Relaxed structures: P42/mnm FeF2(001) on I4/mmm Na2HgO2(001)

1 cell of FeF2(001) on 2 of Na2HgO2(001), with [010] along [1-10]; the film is strained by +2.5% and +2.5% in the plane and −2.4% along its normal. The learned potential PET-MAD placed the film on the substrate, for up to three pairs of terminations. DFT then relaxed up to 6 Å on each side of the interface, with the rest of the substrate held and the rest of the film rigid, and the same atoms of each slab alone.

The interface (28 F, 14 Fe, 6 Hg, 12 Na and 12 O atoms), relaxed in r2SCAN+rVV10:
72
Lattice="3.349 3.349 0 -3.349 3.349 0 0 0 53.76" pbc="T T F"
Na -1.667 1.674 6.641
Na -1.667 5.023 6.641
O -3.339 3.348 6.961
O 0.01 3.348 6.961
Hg -3.342 3.351 8.954
Hg 0.006 3.351 8.954
O -0.003 3.348 10.936
O 3.346 3.348 10.936
Na -1.675 1.674 11.297
Na 1.674 1.675 11.297
Na 0 0 13.223
Na 0 3.349 13.223
O -1.675 1.674 13.593
O 1.674 1.675 13.593
Hg -1.675 1.674 15.588
Hg 1.674 1.675 15.588
O -1.675 1.674 17.583
O 1.674 1.675 17.583
Na 0 0 17.953
Na 0 3.349 17.953
Na 1.674 1.675 19.908
Na 1.672 5.021 19.908
O 0.002 3.35 20.115
O -3.348 3.349 20.513
Hg -0.026 3.335 22.081
Hg 3.322 3.335 22.496
O -0.063 3.318 24.027
O 3.293 3.321 24.538
Na 1.62 1.649 24.749
Na 1.617 4.993 24.75
F -1.472 3.329 26.513
F 1.364 3.316 26.514
Fe 3.295 3.323 26.46
Fe -0.055 3.323 28.043
F -0.062 1.319 28.087
F -0.048 5.327 28.088
F -1.402 3.332 29.687
F 1.292 3.313 29.687
Fe 3.294 3.323 29.697
F -0.077 1.298 31.313
Fe -0.055 3.323 31.312
F -0.033 5.348 31.313
F -1.381 3.301 32.937
F 1.268 3.344 32.938
Fe 3.293 3.323 32.938
F -0.077 1.298 34.564
Fe -0.055 3.323 34.563
F -0.033 5.348 34.564
F -1.381 3.301 36.188
F 1.268 3.344 36.189
Fe 3.293 3.323 36.189
F -0.077 1.298 37.815
Fe -0.055 3.323 37.814
F -0.033 5.348 37.815
F -1.381 3.301 39.439
F 1.268 3.344 39.44
Fe 3.293 3.323 39.44
F -0.077 1.298 41.066
Fe -0.055 3.323 41.065
F -0.033 5.348 41.066
F -1.381 3.301 42.69
F 1.268 3.344 42.691
Fe 3.293 3.323 42.691
Fe -0.056 3.32 44.176
F -0.066 5.354 44.249
F -0.045 1.288 44.251
F -1.428 3.311 45.697
F 1.317 3.325 45.698
Fe 3.294 3.318 45.901
Fe -0.054 3.318 47.122
F -0.05 1.459 47.331
F -0.062 5.176 47.328

The strained slab of P42/mnm FeF2(001) alone (28 F and 14 Fe atoms), relaxed in r2SCAN+rVV10:
42
Lattice="3.349 3.349 0 -3.349 3.349 0 0 0 34.56" pbc="T T F"
F -1.545 3.33 6.776
F 1.432 3.316 6.773
Fe 3.292 3.323 6.921
Fe -0.055 3.323 8.285
F -0.064 1.365 8.425
F -0.043 5.28 8.426
F -1.409 3.336 9.966
F 1.296 3.313 9.967
Fe 3.293 3.323 10.007
F -0.079 1.298 11.591
Fe -0.058 3.323 11.591
F -0.036 5.348 11.592
F -1.383 3.301 13.216
F 1.266 3.345 13.217
Fe 3.291 3.323 13.216
F -0.079 1.298 14.843
Fe -0.058 3.323 14.842
F -0.036 5.348 14.843
F -1.383 3.301 16.467
F 1.266 3.345 16.468
Fe 3.291 3.323 16.467
F -0.079 1.298 18.094
Fe -0.058 3.323 18.093
F -0.036 5.348 18.094
F -1.383 3.301 19.718
F 1.266 3.345 19.719
Fe 3.291 3.323 19.718
F -0.079 1.298 21.345
Fe -0.058 3.323 21.344
F -0.036 5.348 21.345
F -1.383 3.301 22.969
F 1.266 3.345 22.97
Fe 3.291 3.323 22.969
F -0.048 1.288 24.53
Fe -0.058 3.321 24.455
F -0.068 5.354 24.528
F -1.43 3.311 25.976
F 1.315 3.325 25.977
Fe 3.292 3.318 26.18
Fe -0.056 3.318 27.401
F -0.052 1.459 27.61
F -0.064 5.176 27.607
